Relaxed structures from a DFT study of the (101) twin boundary in β-Ga2O3

They can include metastable forms and reference structures, such as a clean host or a free molecule. Learned potentials proposed many of the starting structures, and made any amorphous part.

One form of the boundary (52 Ga and 78 O atoms), relaxed in r2SCAN:
130
Lattice="3.0397 0 0 0 14.7632 0 1.5198 5.6473 30.4838" pbc="T T T"
Ga 3.04 9.809 0.015
Ga 3.04 1.774 0.594
O 1.52 10.599 0.939
O 3.04 8.2 1.12
O 1.52 0.967 1.218
O 1.52 5.651 1.204
O 3.04 13.282 1.211
O 3.04 3.484 1.366
Ga 1.52 7.416 1.803
Ga 1.52 14.048 2.151
Ga 1.52 4.164 2.604
Ga 1.52 10.829 2.762
O 3.04 10.021 3.409
O 3.04 14.735 3.375
O 3.04 4.935 3.546
O 1.52 12.543 3.461
O 1.52 7.645 3.622
O 1.52 2.525 3.668
Ga 3.04 1.648 4.223
Ga 3.04 8.443 4.529
Ga 3.04 13.238 4.696
Ga 3.04 5.271 5.352
O 1.52 13.902 5.638
O 1.52 9.193 5.726
O 3.04 11.614 5.728
O 1.52 4.398 5.982
O 3.04 7.03 5.971
O 3.04 1.476 6.064
Ga 1.52 10.926 6.428
Ga 1.52 15.245 6.893
Ga 1.52 7.881 7.171
Ga 1.52 3.539 7.656
O 3.04 8.882 8.006
O 1.52 11.77 8.109
O 3.04 14.392 8.1
O 1.52 1.8 8.333
O 3.04 4.248 8.345
O 1.52 6.55 8.44
Ga 3.04 12.642 8.748
Ga 3.04 5.877 9.377
Ga 3.04 15.799 9.528
Ga 3.04 9.043 9.85
O 1.52 9.901 10.429
O 1.52 14.995 10.428
O 3.04 2.634 10.605
O 1.52 5.184 10.605
O 3.04 12.296 10.555
O 3.04 7.374 10.712
Ga 1.52 3.447 11.239
Ga 1.52 11.524 11.507
Ga 1.52 6.696 11.931
Ga 1.52 14.749 12.247
O 3.04 10.839 12.756
O 3.04 5.936 12.869
O 1.52 8.349 12.943
O 1.52 12.998 12.889
O 3.04 15.553 12.897
O 1.52 3.203 13.047
Ga 3.04 9.15 13.582
Ga 3.04 17.189 13.954
Ga 3.04 12.302 14.127
Ga 3.04 5.669 14.672
O 1.52 11.512 15.071
O 3.04 13.934 15.16
O 1.52 16.49 15.166
O 3.04 3.92 15.318
O 1.52 6.477 15.324
O 3.04 8.898 15.413
Ga 1.52 14.742 15.812
Ga 1.52 8.109 16.356
Ga 1.52 3.221 16.53
Ga 1.52 11.261 16.902
O 3.04 17.207 17.437
O 3.04 12.062 17.541
O 1.52 4.857 17.587
O 3.04 7.413 17.594
O 1.52 14.475 17.615
O 1.52 9.572 17.727
Ga 3.04 5.661 18.237
Ga 3.04 13.715 18.553
Ga 3.04 8.887 18.977
Ga 3.04 16.964 19.245
O 1.52 13.037 19.772
O 1.52 8.114 19.928
O 3.04 15.227 19.879
O 1.52 17.777 19.879
O 3.04 5.416 20.056
O 3.04 10.51 20.055
Ga 1.52 11.367 20.634
Ga 1.52 4.612 20.956
Ga 1.52 14.534 21.107
Ga 1.52 7.769 21.736
O 3.04 13.861 22.043
O 1.52 16.163 22.139
O 3.04 18.61 22.151
O 1.52 6.019 22.384
O 3.04 8.64 22.375
O 1.52 11.529 22.478
Ga 3.04 16.871 22.828
Ga 3.04 12.529 23.313
Ga 3.04 5.165 23.591
Ga 3.04 9.485 24.056
O 1.52 18.935 24.42
O 1.52 13.381 24.513
O 3.04 16.013 24.501
O 3.04 6.509 24.846
O 1.52 8.797 24.756
O 3.04 11.218 24.758
Ga 1.52 15.14 25.132
Ga 1.52 7.173 25.788
Ga 1.52 11.968 25.955
Ga 1.52 18.763 26.261
O 3.04 17.885 26.816
O 3.04 12.766 26.862
O 1.52 15.475 26.938
O 3.04 7.867 27.023
O 1.52 5.676 27.108
O 1.52 10.39 27.074
Ga 3.04 9.581 27.722
Ga 3.04 16.246 27.879
Ga 3.04 6.363 28.333
Ga 3.04 12.995 28.681
O 1.52 16.927 29.118
O 1.52 7.129 29.273
O 3.04 14.759 29.279
O 3.04 19.443 29.266
O 1.52 12.211 29.364
O 3.04 9.811 29.545
Ga 1.52 18.636 29.89
Ga 1.52 10.602 30.468
